Relaxed structures from a DFT study of self-trapped holes (a peroxide at charge +2) in amorphous In-Ga oxide (In:Ga = 2:1)

They can include metastable forms and reference structures, such as a clean host or a free molecule. Learned potentials proposed many of the starting structures, and made any amorphous part.

A periodic cell (Ga24In48O108, charge +1, net moment 1 μB), relaxed in r2SCAN:
180
Lattice="13.2038 0 0 0 13.2038 0 0 0 13.2038" pbc="T T T"
O 12.103 0.218 0.048
O 0.059 5.807 0.024
In 3.966 5.382 0.08
In 2.373 1.452 0.182
In 7.413 5.411 0.214
In 5.413 2.414 0.411
O 8.835 0.607 0.512
Ga 4.883 10.728 0.679
O 3.058 10.262 0.763
O 5.687 4.389 0.853
O 10.497 5.591 0.903
In 10.227 7.64 0.889
In 12.504 10.23 0.948
Ga 12.264 1.92 0.963
O 8.401 3.708 0.972
Ga 2.132 11.835 1.089
In 10.447 12.578 1.14
O 3.42 2.952 1.213
O 12.082 8.281 1.345
Ga 3.015 8.496 1.369
O 6.108 0.863 1.599
O 2.89 0.117 1.825
O 7.667 9.376 1.849
In 0.107 6.678 1.857
O 3.73 5.491 2.177
O 6.904 6.307 2.164
O 0.816 11.184 2.216
In 9.97 4.058 2.308
O 5.236 11.167 2.44
O 11.833 0.606 2.457
O 11.831 3.072 2.526
O 1.519 8.15 2.475
O 11.295 11.002 2.492
Ga 2.674 3.864 2.648
O 8.899 12.278 2.64
In 7.93 0.877 2.688
Ga 5.526 5.205 2.793
Ga 7.614 7.812 2.849
O 1.299 5.261 2.916
O 11.68 5.772 2.878
O 9.517 7.946 2.948
O 4.072 8.418 2.89
In 9.316 10.29 2.883
In 4.634 13.094 2.941
O 1.347 2.593 3.196
O 9.378 2.167 3.374
O 6.489 3.818 3.62
In 12.72 12.297 3.622
In 2.915 6.798 3.844
Ga 11.067 1.619 3.867
In 1.466 9.809 3.858
In 13.117 4.017 3.973
In 5.072 9.83 4.139
O 6.358 0.548 4.196
O 3.68 3.44 4.23
O 9.361 4.962 4.165
O 4.849 6.015 4.367
In 10.559 6.743 4.459
O 6.872 8.21 4.499
Ga 2.147 1.763 4.641
O 3.143 10.921 4.564
O 3.757 0.78 4.684
In 5.449 2.378 4.805
Ga 7.792 4.369 4.84
O 12.211 8.035 4.835
O 1.015 0.223 4.939
O 9.866 10.34 4.915
O 13.066 10.679 4.883
O 11.314 13.196 5.003
O 6.642 10.929 5.128
O 12.021 2.53 5.235
O 1.904 8.384 5.291
O 12.098 5.346 5.379
Ga 11.6 9.638 5.416
O 2.003 5.787 5.465
Ga 5.734 6.919 5.665
Ga 6.839 12.671 5.657
O 8.472 0.299 5.914
O 7.441 2.921 5.931
O 4.769 8.521 5.897
In 8.01 9.425 5.861
O 1.615 3.02 6.001
O 9.549 7.8 6.009
O 7.219 5.718 6.082
In 0.365 6.888 6.051
In 2.489 12.205 6.123
In 3.305 4.352 6.151
In 10.021 12.144 6.316
In 12.733 0.678 6.497
Ga 3.125 8.881 6.608
In 11.245 3.867 6.724
O 4.85 2.846 6.81
O 4.73 5.771 7.016
Ga 8.37 1.791 7.136
O 11.319 10.2 7.152
O 8.553 10.984 7.28
O 5.951 13.101 7.254
O 3.16 10.539 7.426
O 3.003 0.558 7.455
O 10.134 2.283 7.515
In 8.695 6.664 7.509
O 0.768 12.266 7.473
Ga 4.673 1.182 7.706
In 6.199 4.383 7.722
O 7.554 8.461 7.745
Ga 1.036 3.403 7.781
O 12.982 7.401 7.933
O 2.538 7.745 7.906
O 11.291 12.893 7.881
O 12.805 4.532 7.951
O 10.082 5.1 8.028
O 0.241 1.787 8.091
O 2.603 4.205 8.416
O 7.506 3.011 8.546
In 9.739 9.544 8.454
In 12.57 11.185 8.598
O 8.357 0.525 8.668
In 3.713 6.244 8.814
In 7.239 11.897 8.789
O 7.435 5.743 8.917
In 1.537 0.381 9.039
O 5.702 10.417 9.045
In 11.776 6.058 9.109
Ga 3.878 10.633 9.116
O 10.002 7.589 9.164
Ga 1.13 7.965 9.15
In 10.416 1.088 9.299
Ga 6.733 8.86 9.372
O 4.901 1.653 9.503
O 0.645 9.705 9.615
In 8.876 4.35 9.748
O 5.036 4.746 9.681
O 5.275 7.587 9.693
O 8.274 10.293 9.839
O 11.126 10.276 9.927
O 3.116 12.243 9.868
In 7.115 1.661 10.087
In 3.582 3.246 10.285
O 2.447 7.03 10.341
O 0.154 12.343 10.349
O 1.846 1.996 10.406
Ga 6.321 6.043 10.529
O 13.005 7.15 10.506
O 12.096 1.602 10.584
O 9.213 2.461 10.588
O 6.55 12.864 10.612
O 3.317 9.797 10.67
O 7.571 7.898 10.828
O 13.003 4.379 10.906
O 10.316 5.613 10.886
O 10.294 12.874 10.901
Ga 9.361 7.3 10.969
In 12.276 8.994 11.141
In 4.492 13.196 11.087
Ga 0.273 2.629 11.173
In 1.654 11.005 11.201
O 7.566 4.873 11.391
In 9.642 10.943 11.358
In 4.127 8.095 11.531
Ga 12.047 13.167 11.457
In 1.239 5.865 11.573
O 2.822 4.498 11.814
O 10.424 8.427 11.994
O 4.051 1.765 12.093
O 6.932 1.826 12.201
O 5.423 6.452 12.164
In 11.581 4.811 12.464
O 0.429 9.854 12.458
O 1.96 12.589 12.629
In 9.017 2.417 12.671
O 8 10.977 12.666
In 7.121 12.869 12.816
In 7.373 9.001 12.898
O 5.108 12.243 12.889
O 5.347 9.207 12.981
O 10.88 10.965 13.032
O 0.553 2.385 13.071
O 8.433 7.225 13.142
O 11.004 2.922 13.159
O 2.924 7.327 13.17

A periodic cell (Ga24In48O108, charge +1, net moment 1 μB), relaxed in HSE06:
180
Lattice="13.2038 0 0 0 13.2038 0 0 0 13.2038" pbc="T T T"
O 12.052 0.224 0.032
In 3.978 5.414 0.077
In 2.378 1.429 0.208
In 7.398 5.433 0.207
In 5.401 2.421 0.404
O 8.821 0.605 0.486
Ga 4.888 10.751 0.689
O 5.68 4.392 0.831
O 3.07 10.266 0.776
Ga 12.244 1.914 0.943
O 8.409 3.738 0.934
O 10.555 5.578 0.932
In 10.242 7.61 0.9
In 12.475 10.22 0.939
Ga 2.112 11.814 1.099
In 10.429 12.578 1.133
O 3.421 2.911 1.251
O 12.082 8.28 1.364
Ga 3.03 8.509 1.389
O 6.099 0.906 1.62
O 2.88 0.09 1.824
In 0.129 6.681 1.825
O 7.681 9.393 1.869
O 3.728 5.489 2.169
O 6.882 6.323 2.158
O 0.797 11.157 2.218
In 9.948 4.042 2.291
O 11.843 0.597 2.454
O 11.813 3.068 2.509
O 1.53 8.139 2.485
O 11.278 11.007 2.479
O 5.206 11.193 2.458
O 8.891 12.276 2.618
In 7.917 0.86 2.689
Ga 2.681 3.859 2.666
Ga 5.518 5.215 2.797
Ga 7.615 7.816 2.849
O 1.286 5.251 2.892
O 11.702 5.793 2.866
O 9.516 7.935 2.944
O 4.061 8.442 2.919
In 9.316 10.296 2.89
In 4.633 13.132 2.925
O 1.349 2.609 3.246
O 9.381 2.141 3.337
O 6.484 3.838 3.631
In 12.7 12.276 3.617
In 2.915 6.794 3.84
Ga 11.069 1.611 3.857
In 13.092 4.021 3.941
In 1.455 9.793 3.871
O 9.349 4.963 4.132
O 6.359 0.563 4.206
O 3.708 3.5 4.238
In 5.058 9.852 4.157
O 4.848 6.054 4.351
In 10.546 6.733 4.455
O 6.882 8.219 4.503
O 3.768 0.831 4.643
O 3.113 10.898 4.609
Ga 2.131 1.747 4.673
In 5.44 2.395 4.798
Ga 7.789 4.384 4.843
O 12.184 8.019 4.861
O 9.858 10.339 4.918
O 13.043 10.657 4.864
O 1.015 0.201 4.964
O 11.316 13.186 5.003
O 6.632 10.934 5.142
O 12.014 2.525 5.224
O 1.897 8.376 5.303
O 12.092 5.326 5.367
O 2 5.784 5.447
Ga 11.584 9.627 5.43
Ga 5.734 6.929 5.655
Ga 6.833 12.68 5.66
O 8.469 0.298 5.929
O 7.454 2.936 5.932
O 4.776 8.529 5.903
In 8.005 9.428 5.867
O 1.663 2.998 6.044
In 0.357 6.869 6.024
O 9.529 7.785 5.996
O 7.212 5.728 6.083
In 3.3 4.358 6.156
In 2.459 12.164 6.159
In 10.013 12.149 6.318
In 12.729 0.656 6.5
Ga 3.127 8.875 6.61
In 11.261 3.856 6.729
O 4.859 2.841 6.808
O 4.726 5.761 7.014
Ga 8.371 1.803 7.137
O 11.313 10.19 7.165
O 8.555 10.988 7.276
O 5.956 13.105 7.262
O 3.019 0.512 7.458
O 10.132 2.293 7.526
In 8.697 6.668 7.508
O 3.163 10.522 7.451
O 0.756 12.244 7.492
Ga 4.672 1.182 7.706
In 6.197 4.388 7.723
Ga 1.044 3.386 7.801
O 7.586 8.479 7.764
O 13.016 7.36 7.913
O 2.567 7.747 7.923
O 11.283 12.887 7.873
O 12.796 4.492 7.977
O 10.086 5.105 8.018
O 0.261 1.757 8.073
O 2.6 4.21 8.436
In 9.732 9.551 8.458
O 7.498 3.021 8.551
In 12.558 11.174 8.612
O 8.351 0.538 8.673
In 3.732 6.252 8.821
In 7.241 11.906 8.784
O 7.442 5.744 8.908
In 1.545 0.367 9.037
In 11.775 6.06 9.078
O 10.015 7.594 9.149
Ga 1.141 7.951 9.142
O 5.711 10.424 9.067
Ga 3.887 10.631 9.135
In 10.408 1.09 9.294
Ga 6.755 8.873 9.387
O 4.89 1.666 9.504
O 0.636 9.685 9.614
In 8.876 4.357 9.745
O 5.038 4.757 9.681
O 5.296 7.598 9.71
O 8.288 10.32 9.83
O 11.127 10.252 9.938
O 3.125 12.242 9.892
In 7.111 1.672 10.08
In 3.575 3.256 10.28
O 2.458 7.02 10.346
O 0.158 12.334 10.347
O 1.845 2.002 10.378
Ga 6.326 6.053 10.525
O 13.013 7.127 10.474
O 12.1 1.591 10.567
O 9.2 2.471 10.588
O 6.542 12.881 10.598
O 3.307 9.794 10.68
O 7.607 7.922 10.839
O 13.019 4.351 10.936
O 10.329 5.606 10.869
Ga 9.386 7.299 10.949
O 10.307 12.861 10.869
In 4.497 0.007 11.089
In 12.286 8.961 11.128
Ga 0.277 2.604 11.178
In 1.644 10.997 11.207
O 7.584 4.917 11.386
In 9.651 10.951 11.35
Ga 12.045 13.165 11.443
In 1.244 5.834 11.539
In 4.143 8.113 11.543
O 2.848 4.505 11.824
O 10.467 8.366 12.005
O 4.033 1.755 12.106
O 6.921 1.83 12.19
O 5.431 6.469 12.161
O 0.393 9.866 12.448
In 11.587 4.82 12.459
O 8.001 10.98 12.637
O 1.933 12.567 12.644
In 9.01 2.42 12.665
In 7.131 12.87 12.775
In 7.388 9.015 12.921
O 5.13 12.259 12.889
O 5.37 9.24 12.982
O 10.847 10.959 13.043
O 0.556 2.336 13.07
O 11.002 2.929 13.136
O 0.064 5.847 13.189
O 8.427 7.245 13.192
O 2.967 7.354 13.185
